Relaxed structures from a DFT study of Si(OEt)4 adsorbed on Ir(111), with a quarter layer of O in fcc hollows (2×2)

They can include metastable forms and reference structures, such as a clean host or a free molecule. Learned potentials proposed many of the starting structures, and made any amorphous part.

A slab (C8H20Ir64O8Si), relaxed in r2SCAN+rVV10 with the first 32 atoms held:
101
Lattice="10.8437 0 0 -5.4218 9.3909 0 0 0 32" pbc="T T F"
Ir 0 1.565 5
Ir 2.711 1.565 5
Ir 5.422 1.565 5
Ir 8.133 1.565 5
Ir -1.355 3.913 5
Ir 1.355 3.913 5
Ir 4.066 3.913 5
Ir 6.777 3.913 5
Ir -2.711 6.261 5
Ir 0 6.261 5
Ir 2.711 6.261 5
Ir 5.422 6.261 5
Ir -4.066 8.608 5
Ir -1.355 8.608 5
Ir 1.355 8.608 5
Ir 4.066 8.608 5
Ir 1.355 0.783 7.213
Ir 4.066 0.783 7.213
Ir 6.777 0.783 7.213
Ir 9.488 0.783 7.213
Ir 0 3.13 7.213
Ir 2.711 3.13 7.213
Ir 5.422 3.13 7.213
Ir 8.133 3.13 7.213
Ir -1.355 5.478 7.213
Ir 1.355 5.478 7.213
Ir 4.066 5.478 7.213
Ir 6.777 5.478 7.213
Ir -2.711 7.826 7.213
Ir 0 7.826 7.213
Ir 2.711 7.826 7.213
Ir 5.422 7.826 7.213
Ir 1.359 2.344 9.393
Ir 4.071 2.35 9.384
Ir 6.782 2.346 9.399
Ir -1.353 2.351 9.384
Ir -2.704 4.691 9.38
Ir 0 4.692 9.384
Ir 2.718 4.691 9.38
Ir 5.419 4.689 9.388
Ir -4.063 7.048 9.391
Ir -1.353 7.039 9.398
Ir 1.36 7.046 9.38
Ir 4.074 7.04 9.4
Ir -5.413 9.385 9.38
Ir -2.709 9.385 9.383
Ir 0.009 9.386 9.377
Ir 2.712 9.386 9.381
Ir 0.057 1.599 11.617
Ir 2.651 1.602 11.62
Ir 5.484 1.593 11.629
Ir 8.074 1.595 11.632
Ir 1.354 3.848 11.619
Ir 6.776 3.844 11.63
Ir -1.355 3.913 11.574
Ir 4.063 3.909 11.578
Ir -2.651 6.295 11.631
Ir -0.056 6.301 11.631
Ir 2.77 6.299 11.631
Ir 5.364 6.292 11.636
Ir -1.348 8.54 11.625
Ir 4.063 8.541 11.631
Ir -4.065 8.613 11.585
Ir 1.358 8.608 11.558
O 4.069 0.779 12.826
O 9.496 0.783 12.837
O 1.357 5.482 12.831
O 6.782 5.471 12.846
H -1.205 3.879 13.621
H -4.139 8.885 13.609
H 3.651 3.71 13.688
O 0.47 3.254 14.594
C -0.838 3.75 14.689
C -3.823 8.96 14.705
H -2.745 9.148 14.68
H 5.498 2.48 14.82
C 3.624 3.515 14.8
H -3.683 6.833 14.884
H 9.018 1.862 14.968
O 2.879 2.336 15.015
H 5.623 4.235 15.032
H -0.807 4.768 15.09
H 3.123 4.39 15.229
O 0.907 0.643 15.284
H 8.023 3.283 15.326
C 5.038 3.35 15.293
H 5.576 7.496 15.312
C 9.026 2.859 15.411
C -4.191 7.663 15.376
Si 1.327 2.203 15.475
H 5.057 3.213 16.377
H -3.901 7.69 16.429
H -1.556 2.782 16.468
O 1.067 2.585 17.034
H 3.092 0.756 17.4
H 0.65 0.787 17.959
C 1.269 1.677 18.118
C 2.724 1.288 18.279
H 3.344 2.174 18.424
H 0.906 2.186 19.013
H 2.844 0.636 19.147

A slab (C8H20Ir64O8Si), relaxed in r2SCAN+rVV10 with the first 32 atoms held:
101
Lattice="10.8437 0 0 -5.4218 9.3909 0 0 0 32" pbc="T T F"
Ir 0 1.565 5
Ir 2.711 1.565 5
Ir 5.422 1.565 5
Ir 8.133 1.565 5
Ir -1.355 3.913 5
Ir 1.355 3.913 5
Ir 4.066 3.913 5
Ir 6.777 3.913 5
Ir -2.711 6.261 5
Ir 0 6.261 5
Ir 2.711 6.261 5
Ir 5.422 6.261 5
Ir -4.066 8.608 5
Ir -1.355 8.608 5
Ir 1.355 8.608 5
Ir 4.066 8.608 5
Ir 1.355 0.783 7.213
Ir 4.066 0.783 7.213
Ir 6.777 0.783 7.213
Ir 9.488 0.783 7.213
Ir 0 3.13 7.213
Ir 2.711 3.13 7.213
Ir 5.422 3.13 7.213
Ir 8.133 3.13 7.213
Ir -1.355 5.478 7.213
Ir 1.355 5.478 7.213
Ir 4.066 5.478 7.213
Ir 6.777 5.478 7.213
Ir -2.711 7.826 7.213
Ir 0 7.826 7.213
Ir 2.711 7.826 7.213
Ir 5.422 7.826 7.213
Ir 0.007 0.003 9.363
Ir 2.711 0 9.368
Ir 1.355 2.349 9.424
Ir 4.07 2.349 9.379
Ir 6.783 2.345 9.403
Ir -1.351 2.363 9.413
Ir -2.687 4.685 9.409
Ir 0.002 4.686 9.448
Ir 2.693 4.68 9.416
Ir 5.42 4.691 9.373
Ir -4.059 7.039 9.366
Ir -1.353 7.037 9.423
Ir 1.348 7.037 9.423
Ir 4.075 7.043 9.405
Ir 0.008 9.387 9.373
Ir 2.713 9.387 9.375
Ir 0.035 1.531 11.6
Ir 2.696 1.556 11.608
Ir 5.466 1.587 11.634
Ir 8.085 1.575 11.621
Ir 1.373 3.884 11.588
Ir 4.064 3.915 11.551
Ir 6.764 3.858 11.621
Ir -2.71 6.303 11.597
Ir -0.015 6.306 11.616
Ir 2.742 6.27 11.58
Ir 5.399 6.285 11.609
Ir -4.065 8.605 11.555
Ir -1.372 8.598 11.588
Ir 1.365 8.594 11.553
Ir 4.085 8.567 11.616
Ir -1.352 3.918 11.668
O 4.084 0.791 12.891
O 9.49 0.761 12.878
O 6.77 5.468 12.871
H 2.802 6.083 13.434
O 1.34 3.812 13.546
O -1.206 4.022 13.755
O -0.069 6.243 13.785
H 8.173 2.587 13.871
H -0.026 8.28 14.055
H -2.434 7.511 14.22
Si 0.468 4.782 14.511
H 2.411 7.416 14.55
C 8.784 3.175 14.561
C 2.748 6.369 14.591
H 4.831 6.91 14.57
C -0.318 7.401 14.635
H 7.279 4.674 14.921
H 4.516 5.202 14.947
H -1.425 2.475 15.109
C 4.162 6.225 15.094
C -1.757 7.474 15.077
O 1.875 5.544 15.216
C 7.859 3.94 15.481
H 0.351 7.311 15.494
H -2.021 6.615 15.694
H -1.901 8.388 15.658
H 7.161 3.229 15.932
O -0.114 4.327 15.961
H 4.184 6.452 16.163
H 2.286 3.097 16.309
H -2.436 4.439 16.278
H 0.964 2.038 16.828
C 1.53 2.937 17.08
C 0.61 4.135 17.174
H 1.175 5.038 17.416
H -0.146 3.982 17.95
H 2.036 2.772 18.034

A slab (C8H20Ir64O8Si), relaxed in r2SCAN+rVV10 with the first 32 atoms held:
101
Lattice="10.8437 0 0 -5.4218 9.3909 0 0 0 32" pbc="T T F"
Ir 0 1.565 5
Ir 2.711 1.565 5
Ir 5.422 1.565 5
Ir 8.133 1.565 5
Ir -1.355 3.913 5
Ir 1.355 3.913 5
Ir 4.066 3.913 5
Ir 6.777 3.913 5
Ir -2.711 6.261 5
Ir 0 6.261 5
Ir 2.711 6.261 5
Ir 5.422 6.261 5
Ir -4.066 8.608 5
Ir -1.355 8.608 5
Ir 1.355 8.608 5
Ir 4.066 8.608 5
Ir 1.355 0.783 7.213
Ir 4.066 0.783 7.213
Ir 6.777 0.783 7.213
Ir 9.488 0.783 7.213
Ir 0 3.13 7.213
Ir 2.711 3.13 7.213
Ir 5.422 3.13 7.213
Ir 8.133 3.13 7.213
Ir -1.355 5.478 7.213
Ir 1.355 5.478 7.213
Ir 4.066 5.478 7.213
Ir 6.777 5.478 7.213
Ir -2.711 7.826 7.213
Ir 0 7.826 7.213
Ir 2.711 7.826 7.213
Ir 5.422 7.826 7.213
Ir -1.35 2.349 9.383
Ir 1.361 2.348 9.398
Ir 4.07 2.349 9.384
Ir 6.782 2.346 9.392
Ir -2.702 4.691 9.38
Ir -0.003 4.69 9.391
Ir 2.718 4.692 9.38
Ir 5.42 4.692 9.384
Ir -4.061 7.045 9.381
Ir -1.349 7.039 9.4
Ir 1.359 7.048 9.388
Ir 4.07 7.04 9.399
Ir -5.413 9.386 9.377
Ir -2.711 9.386 9.38
Ir 0.007 9.387 9.38
Ir 2.711 9.386 9.384
Ir 0.063 1.593 11.626
Ir 2.648 1.594 11.631
Ir 5.477 1.599 11.618
Ir 8.07 1.599 11.62
Ir 1.356 3.844 11.631
Ir 6.776 3.846 11.617
Ir -1.359 3.909 11.585
Ir 4.066 3.912 11.573
Ir -2.654 6.296 11.631
Ir -0.057 6.295 11.636
Ir 2.771 6.296 11.63
Ir 5.367 6.296 11.632
Ir -1.359 8.538 11.631
Ir 4.073 8.54 11.629
Ir -4.064 8.606 11.558
Ir 1.357 8.613 11.578
O 4.064 0.779 12.831
O 9.492 0.782 12.826
O 1.364 5.478 12.845
O 6.782 5.471 12.837
H -1.646 3.831 13.623
H 4.158 3.796 13.623
H 1.319 9.063 13.684
O 5.564 2.673 14.575
H -1.155 2.496 14.687
C -1.537 3.52 14.716
C 4.471 3.545 14.686
H 3.303 8.072 14.82
C 1.474 9.184 14.797
H 0.372 4.473 14.876
O 7.546 1.026 15.011
H 5.597 5.355 14.954
H 1.842 7.091 15.031
H 3.616 2.999 15.099
H 0.464 9.183 15.223
O 8.038 3.573 15.315
H -0.996 5.506 15.32
H 3.871 5.489 15.332
C 2.318 8.04 15.292
C -0.597 4.492 15.378
C 4.748 4.841 15.406
Si 6.886 2.435 15.476
H -0.461 4.227 16.43
H 2.445 8.092 16.376
H 4.959 4.654 16.461
O 6.396 2.457 17.024
H 8.949 1.521 17.453
H 7.766 3.661 17.993
C 7.265 2.698 18.133
C 8.282 1.591 18.315
H 7.784 0.628 18.439
H 6.621 2.776 19.012
H 8.891 1.783 19.201

A slab (C8H20Ir64O8Si), relaxed in r2SCAN+rVV10 with the first 32 atoms held:
101
Lattice="10.8437 0 0 -5.4218 9.3909 0 0 0 32" pbc="T T F"
Ir 0 1.565 5
Ir 2.711 1.565 5
Ir 5.422 1.565 5
Ir 8.133 1.565 5
Ir -1.355 3.913 5
Ir 1.355 3.913 5
Ir 4.066 3.913 5
Ir 6.777 3.913 5
Ir -2.711 6.261 5
Ir 0 6.261 5
Ir 2.711 6.261 5
Ir 5.422 6.261 5
Ir -4.066 8.608 5
Ir -1.355 8.608 5
Ir 1.355 8.608 5
Ir 4.066 8.608 5
Ir 1.355 0.783 7.213
Ir 4.066 0.783 7.213
Ir 6.777 0.783 7.213
Ir 9.488 0.783 7.213
Ir 0 3.13 7.213
Ir 2.711 3.13 7.213
Ir 5.422 3.13 7.213
Ir 8.133 3.13 7.213
Ir -1.355 5.478 7.213
Ir 1.355 5.478 7.213
Ir 4.066 5.478 7.213
Ir 6.777 5.478 7.213
Ir -2.711 7.826 7.213
Ir 0 7.826 7.213
Ir 2.711 7.826 7.213
Ir 5.422 7.826 7.213
Ir 1.359 2.343 9.397
Ir 6.783 2.345 9.401
Ir -1.353 2.353 9.389
Ir 4.071 2.351 9.38
Ir -2.702 4.69 9.384
Ir 0.002 4.692 9.386
Ir 2.72 4.69 9.377
Ir 5.423 4.69 9.38
Ir -4.064 7.046 9.384
Ir -1.353 7.04 9.395
Ir 1.359 7.045 9.386
Ir 4.071 7.041 9.398
Ir -5.415 9.386 9.378
Ir -2.712 9.387 9.382
Ir 0.007 9.387 9.379
Ir 2.709 9.387 9.385
Ir 0.061 1.598 11.628
Ir 2.661 1.598 11.63
Ir 5.476 1.602 11.631
Ir 8.074 1.599 11.632
Ir 1.368 3.835 11.625
Ir 6.774 3.847 11.632
Ir -1.351 3.916 11.584
Ir 4.07 3.912 11.558
Ir -2.653 6.297 11.629
Ir -0.061 6.301 11.627
Ir 2.777 6.289 11.628
Ir 5.365 6.292 11.632
Ir -1.358 8.545 11.617
Ir 4.064 8.538 11.625
Ir -4.065 8.609 11.573
Ir 1.354 8.609 11.573
O 4.069 0.774 12.844
O 9.492 0.774 12.84
O 1.362 5.464 12.818
O 6.78 5.479 12.84
H -1.293 4.14 13.584
H 1.065 8.619 13.659
H -3.698 8.777 13.768
H 5.52 8.701 14.512
O -0.094 7.227 14.592
C -1.175 4.192 14.722
H 2.56 6.929 14.727
C 0.87 8.25 14.71
C -4.256 8.768 14.729
H 9.528 2.063 14.894
H -0.092 4.253 14.878
H 6.904 6.659 15.017
H 7.984 2.916 15.063
H 1.379 0.335 15.21
O -1.836 5.346 15.157
H 0.456 9.121 15.232
C 9.048 2.952 15.307
C 2.172 7.772 15.302
H 2.905 8.582 15.27
C -3.797 7.598 15.559
Si -1.188 6.744 15.689
O -2.424 7.757 15.921
H 2.025 7.458 16.337
H -1.683 2.953 16.393
H 6.466 7.549 16.488
O -0.371 6.611 17.09
H -2.483 5.069 17.92
C -0.996 6.569 18.374
H -0.955 4.422 18.534
H -1.717 7.39 18.452
C -1.672 5.239 18.63
H -0.203 6.745 19.105
H -2.089 5.216 19.639

A slab (C8H20Ir64O8Si), relaxed in r2SCAN+rVV10 with the first 32 atoms held:
101
Lattice="10.8437 0 0 -5.4218 9.3909 0 0 0 32" pbc="T T F"
Ir 0 1.565 5
Ir 2.711 1.565 5
Ir 5.422 1.565 5
Ir 8.133 1.565 5
Ir -1.355 3.913 5
Ir 1.355 3.913 5
Ir 4.066 3.913 5
Ir 6.777 3.913 5
Ir -2.711 6.261 5
Ir 0 6.261 5
Ir 2.711 6.261 5
Ir 5.422 6.261 5
Ir -4.066 8.608 5
Ir -1.355 8.608 5
Ir 1.355 8.608 5
Ir 4.066 8.608 5
Ir 1.355 0.783 7.213
Ir 4.066 0.783 7.213
Ir 6.777 0.783 7.213
Ir 9.488 0.783 7.213
Ir 0 3.13 7.213
Ir 2.711 3.13 7.213
Ir 5.422 3.13 7.213
Ir 8.133 3.13 7.213
Ir -1.355 5.478 7.213
Ir 1.355 5.478 7.213
Ir 4.066 5.478 7.213
Ir 6.777 5.478 7.213
Ir -2.711 7.826 7.213
Ir 0 7.826 7.213
Ir 2.711 7.826 7.213
Ir 5.422 7.826 7.213
Ir 1.356 2.346 9.423
Ir 6.782 2.346 9.398
Ir -1.349 2.362 9.408
Ir 4.069 2.351 9.376
Ir -2.686 4.683 9.41
Ir 2.702 4.687 9.398
Ir 5.428 4.691 9.376
Ir -4.05 7.036 9.374
Ir -1.341 7.03 9.441
Ir 1.34 7.034 9.412
Ir 4.081 7.048 9.398
Ir -5.417 9.388 9.36
Ir -2.707 9.383 9.365
Ir 0.004 9.388 9.374
Ir 2.711 9.386 9.377
Ir -0.007 4.693 9.455
Ir 2.752 6.281 11.543
Ir 0.046 1.531 11.585
Ir 2.687 1.564 11.601
Ir 5.462 1.595 11.634
Ir 8.058 1.586 11.629
Ir -1.333 3.895 11.629
Ir 1.39 3.894 11.616
Ir 4.051 3.931 11.55
Ir 6.762 3.857 11.629
Ir -2.713 6.295 11.609
Ir 0.007 6.318 11.635
Ir 5.386 6.29 11.631
Ir -4.065 8.603 11.558
Ir -1.383 8.606 11.587
Ir 1.365 8.596 11.557
Ir 4.082 8.568 11.623
O 4.081 0.806 12.889
O 9.457 0.794 12.856
O 6.769 5.457 12.877
O -1.292 3.792 13.612
O 0.035 6.288 13.593
O 1.366 3.84 13.811
H 3.382 3.482 13.921
H 0.52 8.289 13.871
H 1.077 0.986 14.061
H 2.94 5.984 14.151
H -1.972 8.012 14.252
C 0.103 7.417 14.425
C 2.601 3.899 14.574
Si -0.096 3.619 14.653
C 2.938 5.301 15.009
C -1.248 7.751 15.028
H 4.542 9.09 14.952
C 0.805 1.021 15.125
H 0.819 7.184 15.223
H -4.762 8.281 15.291
O 0.024 2.179 15.399
H 2.497 3.223 15.428
H 3.941 5.312 15.443
C 5.473 9.162 15.514
H -1.618 6.882 15.572
H 1.741 1.09 15.694
H 2.223 5.67 15.743
H -1.156 8.601 15.71
O -0.212 4.68 15.88
H 5.243 9.167 16.581
C 0.057 4.381 17.25
H 1.101 4.06 17.362
H -0.573 3.549 17.576
H 0.423 6.447 17.74
H -1.249 5.926 17.981
C -0.206 5.619 18.073
H 0.007 5.426 19.126

The free adsorbate (C8H20O4Si), relaxed in r2SCAN+rVV10:
33
C8H20O4Si
Si -0.36 -0.022 -0.026
C 0.584 -3.737 -0.998
C -0.387 -2.627 -0.676
O 0.343 -1.414 -0.483
H 1.293 -3.875 -0.18
H 1.145 -3.501 -1.903
H 0.049 -4.675 -1.156
H -0.952 -2.862 0.234
H -1.107 -2.488 -1.489
C -2.107 2.615 -1.261
C -2.595 1.231 -0.887
O -1.574 0.25 -1.069
H -2.915 3.342 -1.158
H -1.283 2.923 -0.615
H -1.76 2.631 -2.295
H -2.941 1.209 0.152
H -3.429 0.932 -1.526
C 0.457 -1.244 2.988
C -0.255 0.054 2.673
O -1.008 -0.036 1.463
H -0.258 -2.065 3.057
H 1.185 -1.485 2.212
H 0.984 -1.164 3.941
H -0.97 0.302 3.461
H 0.461 0.878 2.595
C 2.704 2.385 -0.717
C 1.697 1.332 -1.112
O 0.81 1.106 -0.015
H 3.281 2.055 0.148
H 3.394 2.579 -1.54
H 2.202 3.318 -0.458
H 1.118 1.66 -1.984
H 2.196 0.394 -1.375

A slab (C8H20Ir64O8Si), relaxed in rev-vdW-DF2 with the first 32 atoms held:
101
Lattice="10.9141 0 0 -5.4571 9.4519 0 0 0 32.208" pbc="T T F"
Ir 0 1.575 5.032
Ir 2.729 1.575 5.032
Ir 5.457 1.575 5.032
Ir 8.186 1.575 5.032
Ir -1.364 3.938 5.032
Ir 1.364 3.938 5.032
Ir 4.092 3.938 5.032
Ir 6.821 3.938 5.032
Ir -2.729 6.302 5.032
Ir 0 6.302 5.032
Ir 2.729 6.302 5.032
Ir 5.457 6.302 5.032
Ir -4.092 8.664 5.032
Ir -1.364 8.664 5.032
Ir 1.364 8.664 5.032
Ir 4.092 8.664 5.032
Ir 1.364 0.788 7.26
Ir 4.092 0.788 7.26
Ir 6.821 0.788 7.26
Ir 9.55 0.788 7.26
Ir 0 3.15 7.26
Ir 2.729 3.15 7.26
Ir 5.457 3.15 7.26
Ir 8.186 3.15 7.26
Ir -1.364 5.514 7.26
Ir 1.364 5.514 7.26
Ir 4.092 5.514 7.26
Ir 6.821 5.514 7.26
Ir -2.729 7.877 7.26
Ir 0 7.877 7.26
Ir 2.729 7.877 7.26
Ir 5.457 7.877 7.26
Ir -1.359 2.365 9.444
Ir 4.096 2.364 9.445
Ir -2.721 4.722 9.441
Ir -0.002 4.721 9.45
Ir 2.734 4.723 9.442
Ir 5.456 4.723 9.445
Ir -4.088 7.09 9.443
Ir 1.367 7.093 9.45
Ir -5.45 9.447 9.439
Ir -2.728 9.447 9.443
Ir 0.006 9.449 9.442
Ir 2.729 9.448 9.446
Ir 1.369 2.363 9.465
Ir 6.826 2.361 9.46
Ir -1.359 7.085 9.466
Ir 4.096 7.086 9.466
Ir 4.092 3.938 11.646
Ir -4.091 8.662 11.633
Ir 0.057 1.602 11.7
Ir 2.67 1.603 11.706
Ir 5.508 1.607 11.692
Ir 8.13 1.607 11.693
Ir -1.367 3.935 11.655
Ir 1.364 3.875 11.704
Ir 6.821 3.877 11.691
Ir -2.676 6.333 11.705
Ir -0.053 6.332 11.709
Ir 2.783 6.333 11.702
Ir 5.406 6.334 11.705
Ir -1.368 8.599 11.704
Ir 4.099 8.601 11.702
Ir 1.365 8.669 11.654
O 4.091 0.784 12.925
O 9.554 0.786 12.92
O 1.371 5.513 12.939
O 6.826 5.508 12.931
H 4.203 3.775 13.803
H 1.368 9.068 13.778
H -1.7 3.766 13.867
O 5.694 2.695 14.683
H -1.107 2.436 14.9
C -1.519 3.458 14.947
C 4.57 3.54 14.853
C 1.467 9.18 14.91
H 0.383 4.461 15.021
H 3.269 8.008 15.025
H 5.664 5.391 15.078
H 1.759 7.061 15.141
O 7.604 0.942 15.167
H 3.752 2.964 15.321
H 0.427 9.206 15.283
C 2.25 8 15.44
O 8.158 3.466 15.642
C -0.564 4.445 15.581
C 4.849 4.843 15.571
H -0.992 5.458 15.566
H 3.944 5.47 15.552
Si 6.952 2.361 15.666
H 2.316 8.038 16.538
H -0.359 4.163 16.625
H 5.122 4.657 16.62
O 6.35 2.32 17.187
H 8.665 0.956 17.854
H 7.821 3.284 18.298
C 7.143 2.417 18.38
H 7.257 0.279 18.714
C 7.931 1.146 18.651
H 6.436 2.615 19.2
H 8.473 1.235 19.604

A slab (C8H20Ir64O8Si), relaxed in vdW-DF2 with the first 32 atoms held:
101
Lattice="11.2731 0 0 -5.6365 9.7628 0 0 0 33.2672" pbc="T T F"
Ir 0 1.627 5.198
Ir 2.818 1.627 5.198
Ir 5.637 1.627 5.198
Ir 8.455 1.627 5.198
Ir -1.409 4.068 5.198
Ir 1.409 4.068 5.198
Ir 4.227 4.068 5.198
Ir 7.045 4.068 5.198
Ir -2.818 6.509 5.198
Ir 0 6.509 5.198
Ir 2.818 6.509 5.198
Ir 5.637 6.509 5.198
Ir -4.227 8.949 5.198
Ir -1.409 8.949 5.198
Ir 1.409 8.949 5.198
Ir 4.227 8.949 5.198
Ir 1.409 0.814 7.499
Ir 4.227 0.814 7.499
Ir 7.045 0.814 7.499
Ir 9.864 0.814 7.499
Ir 0 3.254 7.499
Ir 2.818 3.254 7.499
Ir 5.637 3.254 7.499
Ir 8.455 3.254 7.499
Ir -1.409 5.695 7.499
Ir 1.409 5.695 7.499
Ir 4.227 5.695 7.499
Ir 7.045 5.695 7.499
Ir -2.818 8.136 7.499
Ir 0 8.136 7.499
Ir 2.818 8.136 7.499
Ir 5.637 8.136 7.499
Ir -1.405 2.441 9.744
Ir 4.229 2.441 9.746
Ir -2.811 4.878 9.74
Ir 0 4.879 9.747
Ir 2.825 4.878 9.739
Ir 5.636 4.88 9.745
Ir -4.225 7.323 9.746
Ir 1.411 7.323 9.748
Ir -5.628 9.758 9.741
Ir -2.818 9.76 9.747
Ir 0.006 9.758 9.742
Ir 2.819 9.759 9.746
Ir 1.41 2.442 9.77
Ir 7.046 2.44 9.763
Ir -1.408 7.321 9.77
Ir 4.227 7.321 9.77
Ir -1.41 4.065 12.009
Ir 4.229 4.066 12.007
Ir -4.226 8.947 12.005
Ir 1.411 8.949 12.012
Ir 0.097 1.683 12.109
Ir 2.715 1.687 12.114
Ir 5.729 1.683 12.104
Ir 8.351 1.686 12.099
Ir 1.41 3.965 12.114
Ir 7.044 3.959 12.102
Ir -2.722 6.563 12.111
Ir -0.097 6.564 12.117
Ir 2.908 6.557 12.111
Ir 5.533 6.565 12.112
Ir -1.411 8.837 12.112
Ir 4.228 8.836 12.11
O 4.226 0.814 13.24
O 9.862 0.815 13.23
O 7.047 5.694 13.242
O 1.407 5.697 13.267
H 1.369 9.331 14.489
H 4.388 3.591 14.731
H -1.941 3.773 14.666
O 6.137 2.726 15.342
H 3.417 8.203 15.442
H -1.074 2.493 15.535
H 0.223 4.651 15.549
H 5.946 5.45 15.46
C 1.599 9.369 15.572
C -1.573 3.459 15.657
C 4.959 3.527 15.666
H 1.946 7.24 15.684
O 7.96 0.835 15.829
C 2.456 8.168 15.962
H 0.64 9.368 16.102
C -0.63 4.517 16.221
C 5.303 4.929 16.172
H -1.146 5.475 16.319
H 4.381 5.506 16.297
Si 7.312 2.243 16.396
H 4.353 2.979 16.393
O 8.564 3.301 16.553
H 2.644 8.159 17.038
H 5.813 4.884 17.137
H -0.26 4.217 17.203
O 6.587 2.106 17.869
H 8.682 0.455 18.685
C 7.274 2.046 19.155
H 8.037 2.83 19.188
H 1.498 9.652 19.342
C 7.894 0.671 19.41
H 6.514 2.272 19.904
H 8.332 0.641 20.411

A slab (C8H20Ir64O8Si), relaxed in rev-vdW-DF2 with the first 32 atoms held:
101
Lattice="10.9141 0 0 -5.4571 9.4519 0 0 0 32.208" pbc="T T F"
Ir 0 1.575 5.032
Ir 2.729 1.575 5.032
Ir 5.457 1.575 5.032
Ir 8.186 1.575 5.032
Ir -1.364 3.938 5.032
Ir 1.364 3.938 5.032
Ir 4.092 3.938 5.032
Ir 6.821 3.938 5.032
Ir -2.729 6.302 5.032
Ir 0 6.302 5.032
Ir 2.729 6.302 5.032
Ir 5.457 6.302 5.032
Ir -4.092 8.664 5.032
Ir -1.364 8.664 5.032
Ir 1.364 8.664 5.032
Ir 4.092 8.664 5.032
Ir 1.364 0.788 7.26
Ir 4.092 0.788 7.26
Ir 6.821 0.788 7.26
Ir 9.55 0.788 7.26
Ir 0 3.15 7.26
Ir 2.729 3.15 7.26
Ir 5.457 3.15 7.26
Ir 8.186 3.15 7.26
Ir -1.364 5.514 7.26
Ir 1.364 5.514 7.26
Ir 4.092 5.514 7.26
Ir 6.821 5.514 7.26
Ir -2.729 7.877 7.26
Ir 0 7.877 7.26
Ir 2.729 7.877 7.26
Ir 5.457 7.877 7.26
Ir 4.095 2.366 9.437
Ir 5.463 4.723 9.436
Ir -4.078 7.081 9.435
Ir -5.454 9.45 9.422
Ir -2.725 9.446 9.427
Ir 0.003 9.45 9.436
Ir 2.728 9.448 9.437
Ir -1.359 2.379 9.47
Ir 1.364 2.362 9.488
Ir 6.825 2.362 9.464
Ir -2.704 4.714 9.472
Ir -0.007 4.726 9.518
Ir 2.717 4.718 9.458
Ir -1.351 7.077 9.506
Ir 1.347 7.078 9.473
Ir 4.107 7.094 9.46
Ir 4.078 3.956 11.623
Ir 2.768 6.32 11.618
Ir -4.093 8.66 11.631
Ir 1.374 8.654 11.629
Ir 0.043 1.54 11.657
Ir 2.706 1.574 11.674
Ir 5.495 1.605 11.706
Ir 8.114 1.592 11.701
Ir -1.341 3.92 11.708
Ir 1.402 3.92 11.694
Ir 6.805 3.886 11.701
Ir -2.735 6.336 11.681
Ir 5.423 6.328 11.703
Ir 0.008 6.362 11.719
Ir 4.107 8.624 11.695
Ir -1.392 8.666 11.658
O 9.516 0.794 12.944
O 4.107 0.814 12.976
O 6.812 5.492 12.968
O -1.3 3.818 13.701
O 0.027 6.331 13.685
O 1.375 3.865 13.92
H 3.398 3.485 14.023
H 0.526 8.336 13.978
H 0.996 0.938 14.166
H 3.005 5.994 14.274
H -1.981 8.073 14.353
C 0.099 7.46 14.53
C 2.617 3.905 14.687
Si -0.102 3.637 14.759
C 2.976 5.303 15.135
C -1.256 7.8 15.134
H 4.475 9.173 15.138
C 0.753 1.002 15.243
H 0.817 7.211 15.333
O 0.005 2.191 15.518
H 2.508 3.215 15.54
H 6.011 8.321 15.466
H 3.981 5.292 15.586
H -1.64 6.927 15.68
C 5.429 9.232 15.681
H 1.713 1.06 15.79
H -1.156 8.653 15.825
H 2.255 5.688 15.869
O -0.235 4.704 15.996
H 5.222 9.269 16.761
C -0.008 4.391 17.378
H 1.047 4.094 17.525
H -0.632 3.532 17.672
H 0.293 6.468 17.922
H -1.387 5.899 18.087
C -0.334 5.612 18.214
H -0.156 5.399 19.278
